Relaxed surfaces of NNd5Se4 (C2/m)

Miller indices refer to the conventional cell with roughly a = 13.7 Å, b = 4.1 Å, c = 10.1 Å, beta = 119.5°. A slab's termination, or an adsorbate's site, needn't be the most stable one. Unless it was free, the lattice is the bulk crystal's, which may come from another functional.

A (31-2) slab (4 N, 20 Nd and 16 Se atoms), relaxed in r2SCAN:
40
Lattice="9.22 0 0 -0.0568 9.228 0 0 0 24.7883" pbc="T T F"
Se 5.524 1.826 7.819
Se 1.823 3.75 7.781
Se 7.411 5.586 7.75
Se 3.696 7.443 7.943
Nd 8.445 2.324 8.145
Nd 4.658 4.672 8.13
Nd 0.736 6.963 8.148
Nd 2.551 0.892 8.233
N 0.159 0.075 8.292
Nd 6.603 8.386 8.476
Nd 7.36 5.967 10.831
Nd 8.966 9.209 10.819
Nd 5.732 1.539 10.907
Se 8.344 2.927 10.949
Nd 1.942 3.738 10.868
Se 2.79 0.913 11.049
Se 4.769 4.565 10.952
Se 1.089 6.547 10.964
N 6.487 8.354 10.997
Nd 4.04 7.485 11.179
Nd 6.373 8.287 13.609
Se 7.68 5.631 13.739
Se 5.701 1.979 13.836
Se 2.126 3.616 13.84
N 3.926 7.418 13.792
Se 0.105 9.225 13.824
Nd 8.528 2.806 13.92
Nd 4.738 5.005 13.881
Nd 3.11 0.577 13.958
Nd 1.447 6.562 13.97
Nd 3.81 7.386 16.313
N 1.091 6.468 16.496
Nd 2.025 4.219 16.643
Nd 7.919 5.652 16.555
Nd 0.457 8.809 16.64
Nd 5.812 1.872 16.658
Se 6.717 8.329 16.845
Se 3.059 0.958 17.038
Se 8.647 2.794 17.007
Se 4.946 4.718 16.97

A (101) slab (4 N, 20 Nd and 16 Se atoms), relaxed in r2SCAN:
40
Lattice="4.0266 0 0 0 21.0181 0 0 0 25.1351" pbc="T T F"
Se 2.013 18.602 7.756
Se 2.013 6.278 7.958
Se 2.013 10.604 8.027
Se 2.013 1.991 8.124
Nd 0 12.961 8.338
Nd 0 16.392 8.349
Nd 0 20.764 8.287
Nd 0 4.136 8.389
N 2.013 14.508 8.44
Nd 0 8.419 8.594
Nd 2.013 18.83 10.831
Nd 2.013 14.641 10.86
Nd 2.013 6.665 11.012
N 0 8.4 11.048
Nd 2.013 10.093 11.04
Se 0 4.296 11.197
Se 0 12.422 11.183
Se 0 16.755 11.211
Se 0 20.988 11.153
Nd 2.013 2.086 11.564
Nd 0 8.334 13.571
Se 2.013 6.124 13.938
Se 2.013 14.684 13.924
Se 2.013 10.45 13.982
Se 2.013 19.017 13.952
Nd 0 0.327 14.095
N 2.013 2.02 14.088
Nd 0 3.755 14.124
Nd 0 12.609 14.304
Nd 0 16.797 14.275
Nd 2.013 2.001 16.541
Nd 2.013 6.285 16.746
N 0 16.93 16.695
Nd 2.013 10.674 16.848
Nd 2.013 15.046 16.786
Nd 2.013 18.477 16.797
Se 0 8.429 17.011
Se 0 20.834 17.108
Se 0 4.142 17.177
Se 0 12.837 17.379

A (201) slab (6 N, 30 Nd and 24 Se atoms), relaxed in r2SCAN:
60
Lattice="8.0532 0 0 2.0133 14.9829 0 0 0 27.8224" pbc="T T F"
Nd 3.873 13.057 8.236
Nd 8.205 13.058 8.235
N 2.013 14.291 8.337
Se 2.012 10.792 8.427
Se 6.04 10.86 8.454
Se 6.039 6.754 9.137
Se 2.014 6.773 9.164
Nd 4.046 8.91 9.456
Nd 8.034 8.908 9.457
Nd 4.028 4.792 9.983
Nd 8.051 4.793 9.977
Se 2.017 2.692 10.108
Se 6.037 2.69 10.112
Nd 8.054 0.527 10.236
Nd 4.026 0.613 10.552
Se 4.032 13.371 11.067
Se 8.047 13.372 11.066
Nd 2.012 11.076 11.535
Nd 6.04 11.065 11.521
N 4.015 9.377 11.84
N 8.062 9.372 11.84
Nd 2.017 7.66 12.138
Nd 6.037 7.653 12.134
Se 4.026 5.372 12.73
Se 8.053 5.373 12.725
Se 4.027 1.135 13.443
Se 8.053 1.132 13.37
Nd 2.015 3.292 13.523
Nd 6.037 3.291 13.521
Nd 4.039 14.029 13.912
Nd 8.041 14.025 13.911
Nd 4.029 9.78 14.302
Nd 8.051 9.78 14.299
Se 6.04 11.937 14.379
Se 2.014 11.94 14.452
Se 2.014 7.699 15.098
Se 6.041 7.699 15.092
Nd 4.029 5.419 15.689
Nd 8.049 5.412 15.684
N 2.005 3.7 15.982
N 6.052 3.695 15.982
Nd 4.027 2.006 16.302
Nd 8.055 1.995 16.287
Se 4.033 14.683 16.756
Se 8.048 14.684 16.755
Nd 6.041 12.458 17.271
Nd 2.013 12.545 17.586
Se 4.03 10.381 17.711
Se 8.05 10.379 17.715
Nd 2.015 8.278 17.845
Nd 6.038 8.279 17.839
Nd 2.033 4.164 18.366
Nd 6.021 4.162 18.366
Se 4.028 6.317 18.685
Se 8.052 6.298 18.658
Se 4.026 2.212 19.368
Se 8.055 2.279 19.395
N 2.014 13.764 19.486
Nd 1.861 0.014 19.587
Nd 6.193 0.015 19.587

A (31-2) slab with N added as an adsorbate (4 N, 15 Nd and 12 Se atoms), relaxed in RPBE with the first 19 atoms held:
31
Lattice="9.3159 0 0 -0.0637 9.3554 0 0 0 21.937" pbc="T T F"
Se 1.902 3.732 6.526
Se 7.507 5.722 6.539
Se 3.752 7.542 6.525
Se 5.661 1.878 6.57
Nd 0.742 7.176 6.83
Nd 8.615 2.31 6.911
Nd 4.715 4.746 6.916
Nd 2.744 0.919 7.039
N 0.089 0.068 7.066
Nd 6.653 8.516 7.265
Se 1.096 6.616 9.582
Nd 5.781 1.558 9.75
Se 8.426 2.94 9.694
Nd 1.966 3.777 9.719
Se 4.821 4.613 9.743
Nd 7.467 5.995 9.687
N 6.592 8.454 9.719
Nd 9.143 9.326 9.687
Se 2.835 0.937 9.855
Nd 4.084 7.595 9.618
N 4.365 7.639 11.935
Nd 6.584 8.396 12.103
Nd 8.243 2.734 12.52
Se 1.611 4.01 12.807
Se 5.529 1.666 12.914
Se 0.038 9.35 12.948
Se 7.126 5.546 12.983
Nd 4.042 5.723 13.047
Nd 3.063 9.13 12.995
Nd 0.58 6.564 13.894
N 2.642 7.168 14.176

A (31-2) slab (3 N, 15 Nd and 12 Se atoms), relaxed in RPBE with the first 19 atoms held:
30
Lattice="9.3159 0 0 -0.0637 9.3554 0 0 0 21.937" pbc="T T F"
Se 1.902 3.732 6.526
Se 7.507 5.722 6.539
Se 3.752 7.542 6.525
Se 5.661 1.878 6.57
Nd 0.742 7.176 6.83
Nd 8.615 2.31 6.911
Nd 4.715 4.746 6.916
Nd 2.744 0.919 7.039
N 0.089 0.068 7.066
Nd 6.653 8.516 7.265
Se 1.096 6.616 9.582
Nd 5.781 1.558 9.75
Se 8.426 2.94 9.694
Nd 1.966 3.777 9.719
Se 4.821 4.613 9.743
Nd 7.467 5.995 9.687
N 6.592 8.454 9.719
Nd 9.143 9.326 9.687
Se 2.835 0.937 9.855
Nd 4.038 7.579 9.755
Nd 6.53 8.394 12.176
Nd 1.188 6.637 12.399
N 3.847 7.486 12.382
Nd 8.53 2.811 12.521
Nd 4.633 5.241 12.529
Nd 3.188 0.377 12.611
Se 0.175 0.013 12.919
Se 5.742 1.832 12.901
Se 2.028 3.822 12.911
Se 7.587 5.678 12.874
